Relaxed structures: I4/mmm Ba2ZnN2(001) on I-42d CuPN2(101)

5 cells of Ba2ZnN2(001) on 4 of CuPN2(101), with [120] along [10-1]; the film is strained by −4.0% and −4.4% in the plane and +4.0% along its normal. The learned potential PET-MAD placed the film on the substrate, for up to three pairs of terminations. DFT then relaxed up to 6 Å on each side of the interface, with the rest of the substrate held and the rest of the film rigid, and the same atoms of each slab alone.

The interface (40 Ba, 40 Cu, 120 N, 40 P and 20 Zn atoms), relaxed in r2SCAN+rVV10:
260
Lattice="0 8.8651 0 -8.9001 0 0 0 0 60.48" pbc="T T F"
Cu -8.887 6.995 7.333
Cu -4.437 6.995 7.333
N -7.353 8.017 7.446
N -2.903 8.017 7.446
Cu -8.682 0.445 8.15
Cu -4.232 0.445 8.15
N -7.778 2.101 8.755
N -3.328 2.101 8.755
P -4.482 3.327 8.757
P -0.032 3.327 8.757
N -5.594 6.464 8.782
N -1.144 6.464 8.782
P -6.693 7.699 8.853
P -2.243 7.699 8.853
N -5.893 0.247 9.391
N -1.442 0.247 9.391
N -8.145 4.657 9.443
N -3.695 4.657 9.443
P -6.66 1.656 9.832
P -2.21 1.656 9.832
P -8.895 6.029 9.857
P -4.445 6.029 9.857
N -5.538 2.832 10.097
N -1.088 2.832 10.097
N -7.771 7.242 10.1
N -3.321 7.242 10.1
Cu -6.67 4.378 10.735
Cu -2.22 4.378 10.735
Cu -8.893 8.808 10.788
Cu -4.443 8.808 10.788
N -7.431 1.325 11.305
N -2.981 1.325 11.305
N -5.222 5.767 11.325
N -0.772 5.767 11.325
Cu -4.469 2.68 11.771
Cu -0.019 2.68 11.771
Cu -6.676 7.136 11.786
Cu -2.226 7.136 11.786
N -7.789 4.273 12.58
N -3.339 4.273 12.58
N -5.565 8.707 12.585
N -1.115 8.707 12.585
P -6.682 1.048 12.724
P -2.232 1.048 12.724
P -4.455 5.477 12.73
P -0.005 5.477 12.73
N -5.939 2.434 13.225
N -1.489 2.434 13.225
N -8.164 6.867 13.225
N -3.714 6.867 13.225
P -6.675 3.821 13.706
P -2.225 3.821 13.706
P -4.45 8.254 13.706
P 0 8.254 13.706
N -7.788 0.587 13.861
N -3.337 0.587 13.861
N -5.563 5.02 13.861
N -1.113 5.02 13.861
Cu -4.45 2.164 14.668
Cu 0 2.164 14.668
Cu -6.675 6.596 14.668
Cu -2.225 6.596 14.668
N -7.411 3.551 15.149
N -2.961 3.551 15.149
N -5.186 7.983 15.149
N -0.736 7.983 15.149
Cu -6.675 0.506 15.63
Cu -2.225 0.506 15.63
Cu -4.45 4.938 15.63
Cu 0 4.938 15.63
N -5.563 2.082 16.437
N -1.113 2.082 16.437
N -7.788 6.515 16.437
N -3.337 6.515 16.437
P -6.675 3.28 16.593
P -2.225 3.28 16.593
P -4.45 7.713 16.593
P 0 7.713 16.593
N -8.164 0.235 17.074
N -3.714 0.235 17.074
N -5.939 4.668 17.074
N -1.489 4.668 17.074
P -4.45 1.623 17.555
P 0 1.623 17.555
P -6.675 6.055 17.555
P -2.225 6.055 17.555
N -7.788 2.821 17.71
N -3.337 2.821 17.71
N -5.563 7.253 17.71
N -1.113 7.253 17.71
Cu -4.45 4.397 18.517
Cu 0 4.397 18.517
Cu -6.675 8.83 18.517
Cu -2.225 8.83 18.517
N -5.186 1.352 18.998
N -0.736 1.352 18.998
N -7.411 5.785 18.998
N -2.961 5.785 18.998
Cu -6.675 2.74 19.479
Cu -2.225 2.74 19.479
Cu -4.45 7.172 19.479
Cu 0 7.172 19.479
N -5.563 4.316 20.286
N -1.113 4.316 20.286
N -7.788 8.749 20.286
N -3.337 8.749 20.286
P -4.45 1.082 20.441
P 0 1.082 20.441
P -6.675 5.514 20.441
P -2.225 5.514 20.441
N -8.164 2.469 20.922
N -3.714 2.469 20.922
N -5.939 6.902 20.922
N -1.489 6.902 20.922
P -4.455 3.854 21.416
P -0.01 3.852 21.42
P -6.686 8.287 21.424
P -2.232 8.287 21.425
N -5.561 0.624 21.575
N -1.109 0.624 21.573
N -7.792 5.056 21.562
N -3.335 5.055 21.566
Cu -4.427 6.638 22.342
Cu -6.676 2.191 22.392
Cu -2.221 2.183 22.391
Cu -8.898 6.619 22.363
N -7.445 8.015 22.846
N -5.193 3.58 22.852
N -0.758 3.577 22.854
N -2.977 8.023 22.854
Cu -6.685 4.965 23.319
Cu -2.232 4.994 23.341
Cu -4.473 0.566 23.411
Cu -0.033 0.552 23.413
N -5.542 6.555 24.001
N -1.09 6.56 24.048
N -7.768 2.087 24.076
N -3.291 2.098 24.076
P -8.899 3.262 24.315
P -4.437 3.254 24.308
P -6.672 7.743 24.301
P -2.214 7.757 24.323
N -5.927 0.236 24.769
N -1.471 0.245 24.796
N -8.13 4.661 24.751
N -3.703 4.679 24.78
P -4.501 6.1 25.223
P -0.034 6.081 25.275
P -6.713 1.606 25.365
P -2.25 1.608 25.385
N -5.517 2.784 25.425
N -7.758 7.237 25.415
N -3.365 7.287 25.404
N -1.086 2.828 25.456
Cu -6.504 4.444 25.908
Cu -2.119 4.583 25.965
N -0.761 5.787 26.628
N -5.307 5.852 26.577
Cu -3.801 8.078 27.109
Cu -6.965 6.672 27.185
Ba -8.56 3.906 28.321
Ba -6.637 0.683 28.46
Ba -2.989 2.233 28.484
Ba -1.137 7.471 28.526
N -3.909 8.546 28.87
Ba -4.665 5.54 29.004
N -7.359 6.691 28.981
N -0.366 1.309 29.175
N -5.607 2.993 29.273
N -1.991 4.835 29.317
Zn -3.913 8.41 30.676
Zn -7.409 6.618 30.78
Zn -0.344 1.285 30.953
Zn -5.689 2.999 31.041
Zn -2.06 4.785 31.078
N -3.898 8.335 32.494
N -7.483 6.581 32.591
N -0.325 1.248 32.795
Ba -6.572 0.363 32.902
Ba -3.01 2.131 32.908
N -5.689 3.036 32.867
Ba -8.342 3.91 32.905
N -2.157 4.798 32.896
Ba -1.24 7.474 32.882
Ba -4.792 5.698 32.986
Ba -0.341 1.254 35.453
Ba -5.681 3.027 35.453
Ba -2.121 4.8 35.453
Ba -7.461 6.573 35.453
Ba -3.901 8.346 35.453
N -6.573 0.365 35.736
N -3.013 2.138 35.736
N -8.353 3.911 35.736
N -4.793 5.684 35.736
N -1.233 7.457 35.736
Zn -6.572 0.367 37.557
Zn -3.012 2.14 37.557
Zn -8.352 3.913 37.557
Zn -4.792 5.687 37.557
Zn -1.232 7.46 37.557
N -6.57 0.365 39.379
N -3.01 2.138 39.379
N -8.35 3.911 39.379
N -4.79 5.684 39.379
N -1.23 7.457 39.379
Ba -0.34 1.255 39.658
Ba -5.68 3.028 39.658
Ba -2.12 4.801 39.658
Ba -7.46 6.574 39.658
Ba -3.9 8.347 39.658
Ba -6.571 0.367 42.165
Ba -3.011 2.14 42.165
Ba -8.351 3.913 42.165
Ba -4.791 5.686 42.165
Ba -1.231 7.459 42.165
N -0.343 1.252 42.448
N -5.683 3.025 42.448
N -2.123 4.798 42.448
N -7.463 6.571 42.448
N -3.903 8.344 42.448
Zn -0.342 1.254 44.27
Zn -5.682 3.027 44.27
Zn -2.122 4.8 44.27
Zn -7.462 6.573 44.27
Zn -3.902 8.346 44.27
N -0.34 1.252 46.091
N -5.68 3.025 46.091
N -2.12 4.798 46.091
N -7.46 6.571 46.091
N -3.9 8.344 46.091
Ba -6.57 0.368 46.37
Ba -3.01 2.141 46.37
Ba -8.35 3.914 46.37
Ba -4.79 5.687 46.37
Ba -1.23 7.46 46.37
Ba -0.343 1.253 48.857
Ba -5.683 3.026 48.857
Ba -2.123 4.799 48.857
Ba -7.463 6.572 48.857
Ba -3.903 8.345 48.857
N -6.579 0.369 49.079
N -3.019 2.142 49.079
N -8.359 3.915 49.079
N -4.799 5.688 49.079
N -1.239 7.461 49.079
Zn -6.568 0.362 50.892
Zn -3.008 2.135 50.892
Zn -8.348 3.908 50.892
Zn -4.788 5.681 50.892
Zn -1.228 7.454 50.892
N -6.557 0.35 52.694
N -2.997 2.123 52.694
N -8.337 3.896 52.694
N -4.777 5.669 52.694
N -1.217 7.442 52.694
Ba -0.325 1.246 53.188
Ba -5.665 3.019 53.188
Ba -2.105 4.792 53.188
Ba -7.445 6.565 53.188
Ba -3.885 8.338 53.188

The strained slab of I4/mmm Ba2ZnN2(001) alone (40 Ba, 40 N and 20 Zn atoms), relaxed in r2SCAN+rVV10:
100
Lattice="0 8.8651 0 -8.9001 0 0 0 0 38.4" pbc="T T F"
Ba -6.6 0.331 6.968
Ba -3.04 2.103 6.968
Ba -8.38 3.876 6.968
Ba -4.82 5.65 6.968
Ba -1.26 7.422 6.968
N -0.374 1.198 7.377
N -5.713 2.97 7.377
N -2.153 4.744 7.376
N -7.493 6.517 7.377
N -3.933 8.289 7.376
Zn -0.371 1.226 9.188
Zn -5.711 2.999 9.189
Zn -2.151 4.772 9.188
Zn -7.491 6.545 9.189
Zn -3.931 8.318 9.188
N -0.37 1.241 11.011
N -5.71 3.015 11.011
N -2.15 4.788 11.01
N -7.49 6.561 11.011
N -3.93 8.334 11.01
Ba -6.601 0.351 11.259
Ba -3.041 2.124 11.259
Ba -8.381 3.897 11.259
Ba -4.821 5.67 11.259
Ba -1.261 7.443 11.259
Ba -0.37 1.242 13.743
Ba -5.71 3.015 13.743
Ba -2.15 4.788 13.743
Ba -7.49 6.561 13.743
Ba -3.93 8.334 13.743
N -6.601 0.353 14.026
N -3.042 2.126 14.026
N -8.382 3.899 14.026
N -4.822 5.672 14.026
N -1.262 7.445 14.026
Zn -6.601 0.355 15.848
Zn -3.041 2.128 15.848
Zn -8.381 3.901 15.848
Zn -4.821 5.675 15.848
Zn -1.261 7.447 15.848
N -6.599 0.353 17.669
N -3.039 2.126 17.669
N -8.379 3.899 17.669
N -4.819 5.672 17.669
N -1.259 7.445 17.669
Ba -0.369 1.243 17.948
Ba -5.709 3.016 17.948
Ba -2.149 4.789 17.948
Ba -7.489 6.562 17.948
Ba -3.929 8.335 17.948
Ba -6.6 0.355 20.455
Ba -3.04 2.128 20.455
Ba -8.38 3.901 20.455
Ba -4.82 5.674 20.455
Ba -1.26 7.447 20.455
N -0.371 1.24 20.738
N -5.712 3.013 20.738
N -2.151 4.786 20.738
N -7.492 6.559 20.738
N -3.932 8.332 20.738
Zn -0.371 1.242 22.56
Zn -5.711 3.015 22.56
Zn -2.151 4.788 22.56
Zn -7.491 6.561 22.56
Zn -3.931 8.334 22.56
N -0.369 1.24 24.381
N -5.709 3.013 24.381
N -2.149 4.785 24.381
N -7.489 6.558 24.381
N -3.929 8.332 24.381
Ba -6.599 0.356 24.66
Ba -3.039 2.129 24.66
Ba -8.379 3.902 24.66
Ba -4.819 5.675 24.66
Ba -1.259 7.448 24.66
Ba -0.372 1.241 27.147
Ba -5.712 3.014 27.147
Ba -2.152 4.787 27.147
Ba -7.492 6.56 27.147
Ba -3.932 8.333 27.147
N -6.608 0.357 27.369
N -3.048 2.13 27.369
N -8.388 3.903 27.369
N -4.828 5.676 27.369
N -1.268 7.449 27.369
Zn -6.597 0.35 29.182
Zn -3.037 2.123 29.182
Zn -8.377 3.896 29.182
Zn -4.817 5.669 29.182
Zn -1.257 7.442 29.182
N -6.586 0.338 30.984
N -3.026 2.111 30.984
N -8.366 3.884 30.984
N -4.806 5.657 30.984
N -1.246 7.43 30.984
Ba -0.353 1.234 31.479
Ba -5.693 3.007 31.479
Ba -2.133 4.78 31.479
Ba -7.473 6.553 31.479
Ba -3.913 8.326 31.479
